Relaxed crystal structures

Ga2Si (P63/mmc), relaxed in r2SCAN:
{"group": "P6_3/mmc", "cell": {"a": 3.904, "c": 9.58}, "sites": [["Ga", "4f", "1/3", "2/3", 0.119], ["Si", "2a", 0, 0, 0]]}

Ga2Si (Pmma), relaxed in r2SCAN:
{"group": "Pmma", "cell": {"a": 3.857, "b": 3.881, "c": 97.659}, "sites": [["Si", "2e", 0.25, 0, 0.007], ["Si", "2f", 0.25, 0.5, 0.0208], ["Si", "2f", 0.75, 0.5, 0.0347], ["Si", "2e", 0.75, 0, 0.0486], ["Si", "2e", 0.25, 0, 0.0625], ["Si", "2f", 0.25, 0.5, 0.0763], ["Si", "2f", 0.75, 0.5, 0.0903], ["Si", "2e", 0.75, 0, 0.1041], ["Si", "2e", 0.25, 0, 0.118], ["Si", "2f", 0.25, 0.5, 0.1319], ["Si", "2f", 0.75, 0.5, 0.1458], ["Si", "2e", 0.75, 0, 0.1596], ["Si", "2e", 0.25, 0, 0.1739], ["Ga", "2f", 0.25, 0.5, 0.1896], ["Ga", "2e", 0.75, 0, 0.1964], ["Ga", "2e", 0.25, 0, 0.2193], ["Ga", "2f", 0.75, 0.5, 0.2155], ["Ga", "2f", 0.25, 0.5, 0.2393], ["Ga", "2e", 0.75, 0, 0.2459], ["Ga", "2e", 0.25, 0, 0.269], ["Ga", "2f", 0.75, 0.5, 0.2663], ["Ga", "2f", 0.25, 0.5, 0.2901], ["Ga", "2e", 0.75, 0, 0.2927], ["Ga", "2e", 0.25, 0, 0.3186], ["Ga", "2f", 0.75, 0.5, 0.3136], ["Ga", "2f", 0.25, 0.5, 0.3426], ["Ga", "2e", 0.75, 0, 0.3396], ["Ga", "2e", 0.25, 0, 0.3659], ["Ga", "2f", 0.75, 0.5, 0.3643], ["Ga", "2f", 0.25, 0.5, 0.3924], ["Ga", "2e", 0.75, 0, 0.3873], ["Ga", "2e", 0.25, 0, 0.4139], ["Ga", "2f", 0.75, 0.5, 0.4147], ["Ga", "2f", 0.25, 0.5, 0.4415], ["Ga", "2e", 0.75, 0, 0.4361], ["Ga", "2e", 0.25, 0, 0.4634], ["Ga", "2f", 0.75, 0.5, 0.4635], ["Ga", "2f", 0.25, 0.5, 0.4894], ["Ga", "2e", 0.75, 0, 0.4857]]}

Ga2Si (P2/c), relaxed in r2SCAN:
{"group": "P2/c", "cell": {"a": 6.352, "b": 34.287, "c": 6.497, "beta": 89.96}, "sites": [["Si", "4g", 0.0641, 0.0281, 0.0819], ["Si", "4g", 0.4362, 0.0281, 0.0821], ["Si", "4g", 0.0639, 0.0843, 0.5823], ["Si", "4g", 0.4344, 0.084, 0.5837], ["Si", "4g", 0.0648, 0.1403, 0.0817], ["Si", "4g", 0.4358, 0.1393, 0.0818], ["Ga", "4g", 0.9556, 0.2037, 0.9549], ["Ga", "4g", 0.4498, 0.2057, 0.4721], ["Ga", "4g", 0.2115, 0.2452, 0.2072], ["Ga", "4g", 0.7136, 0.2462, 0.7018], ["Ga", "4g", 0.2076, 0.3149, 0.7041], ["Ga", "4g", 0.7078, 0.3143, 0.2068], ["Ga", "4g", 0.044, 0.3557, 0.0428], ["Ga", "4g", 0.5435, 0.3556, 0.5421], ["Ga", "4g", 0.9558, 0.4245, 0.9564], ["Ga", "4g", 0.456, 0.4245, 0.4564], ["Ga", "4g", 0.207, 0.4656, 0.2056], ["Ga", "4g", 0.7071, 0.4656, 0.7055]]}

Ga2Si (Pmna), relaxed in r2SCAN:
{"group": "Pmna", "cell": {"a": 4.048, "b": 69.816, "c": 5.034}, "sites": [["Si", "4h", 0, 0.014, 0.1279], ["Si", "4h", 0, 0.042, 0.8721], ["Si", "4h", 0, 0.07, 0.1278], ["Si", "4h", 0, 0.098, 0.8723], ["Si", "4h", 0, 0.126, 0.1279], ["Si", "4h", 0, 0.1541, 0.8753], ["Ga", "4h", 0, 0.1855, 0.0856], ["Ga", "4h", 0, 0.2066, 0.5768], ["Ga", "4h", 0, 0.2407, 0.4255], ["Ga", "4h", 0, 0.2618, 0.9253], ["Ga", "4h", 0, 0.2959, 0.075], ["Ga", "4h", 0, 0.317, 0.5748], ["Ga", "4h", 0, 0.3512, 0.4255], ["Ga", "4h", 0, 0.3723, 0.9251], ["Ga", "4h", 0, 0.4065, 0.0749], ["Ga", "4h", 0, 0.4276, 0.5746], ["Ga", "4h", 0, 0.4618, 0.4252], ["Ga", "4h", 0, 0.4829, 0.9252]]}

Ga2Si (P-1), relaxed in r2SCAN:
{"group": "P-1", "cell": {"a": 6.362, "b": 6.55, "c": 6.232, "alpha": 75.21, "beta": 75.52, "gamma": 91.08}, "sites": [["Si", "2i", 0.0643, 0.8323, -0.0009], ["Si", "2i", 0.4349, 0.8294, -0.0004], ["Ga", "2i", 0.8661, 0.6074, 0.3707], ["Ga", "2i", 0.3486, 0.1192, 0.3905], ["Ga", "2i", 0.9483, 0.2058, 0.3754], ["Ga", "2i", 0.4497, 0.6892, 0.3899]]}

Ga2Si (C2), relaxed in r2SCAN:
{"group": "C2", "cell": {"a": 13.228, "b": 7.694, "c": 28.258, "beta": 90.15}, "sites": [["Si", "4c", 0.0849, -0.0028, 0.0127], ["Si", "4c", 0.0843, 0.4926, 0.0127], ["Si", "4c", 0.3341, 0.2427, 0.0144], ["Si", "4c", 0.331, 0.7444, 0.0159], ["Si", "4c", 0.0869, 0, 0.0969], ["Si", "4c", 0.0849, 0.4971, 0.0958], ["Si", "4c", 0.333, 0.2363, 0.0978], ["Si", "4c", 0.3316, 0.7406, 0.0999], ["Si", "4c", 0.2509, -0.0119, 0.1307], ["Si", "4c", 0.2503, 0.4852, 0.1253], ["Si", "4c", 0.001, 0.2504, 0.1232], ["Si", "4c", 0.0023, 0.7502, 0.1223], ["Ga", "4c", 0.2424, 0.3776, 0.2061], ["Ga", "4c", 0.5196, 0.2998, 0.2068], ["Ga", "4c", 0.9852, 0.2961, 0.2078], ["Ga", "4c", 0.247, 0.0528, 0.2179], ["Ga", "4c", 0.5923, 0.0405, 0.2405], ["Ga", "4c", 0.9017, 0.0347, 0.236], ["Ga", "4c", 0.2501, 0.5429, 0.2925], ["Ga", "4c", 0.5841, 0.5414, 0.2764], ["Ga", "4c", 0.911, 0.5402, 0.277], ["Ga", "4c", 0.2483, 0.862, 0.3041], ["Ga", "4c", 0.5802, 0.8391, 0.3155], ["Ga", "4c", 0.9174, 0.8401, 0.3141], ["Ga", "4c", 0.2491, 0.3522, 0.3692], ["Ga", "4c", 0.5837, 0.3537, 0.3639], ["Ga", "4c", 0.9136, 0.3549, 0.3642], ["Ga", "4c", 0.249, 0.0376, 0.3889], ["Ga", "4c", 0.5827, 0.0446, 0.3933], ["Ga", "4c", 0.9157, 0.0448, 0.393], ["Ga", "4c", 0.25, 0.5432, 0.4483], ["Ga", "4c", 0.5825, 0.5441, 0.446], ["Ga", "4c", 0.9169, 0.5441, 0.4463], ["Ga", "4c", 0.2498, 0.8565, 0.4709], ["Ga", "4c", 0.5838, 0.8538, 0.4732], ["Ga", "4c", 0.9161, 0.8541, 0.4732]]}

Ga (P42212), no spin, relaxed in r2SCAN:
{"group": "P4_22_12", "cell": {"a": 4.522, "c": 7.629}, "sites": [["Ga", "8g", 0.1719, 0.2618, 0.1584]]}

Ga2Si (P2/c), relaxed in r2SCAN:
{"group": "P2/c", "cell": {"a": 6.353, "b": 22.858, "c": 6.507, "beta": 90.08}, "sites": [["Ga", "4g", 0.0444, 0.0516, 0.0425], ["Ga", "4g", 0.0503, 0.2758, 0.5278], ["Ga", "4g", 0.2077, 0.1131, 0.7061], ["Ga", "4g", 0.2134, 0.2151, 0.2011], ["Ga", "4g", 0.2886, 0.2167, 0.7931], ["Ga", "4g", 0.2926, 0.1124, 0.2969], ["Ga", "4g", 0.455, 0.0515, 0.9565], ["Ga", "4g", 0.4556, 0.2787, 0.4548], ["Si", "4g", 0.0642, 0.3755, 0.9182], ["Si", "4g", 0.0656, 0.4584, 0.4162], ["Si", "4g", 0.4354, 0.374, 0.9182], ["Si", "4g", 0.4359, 0.4579, 0.4174]]}
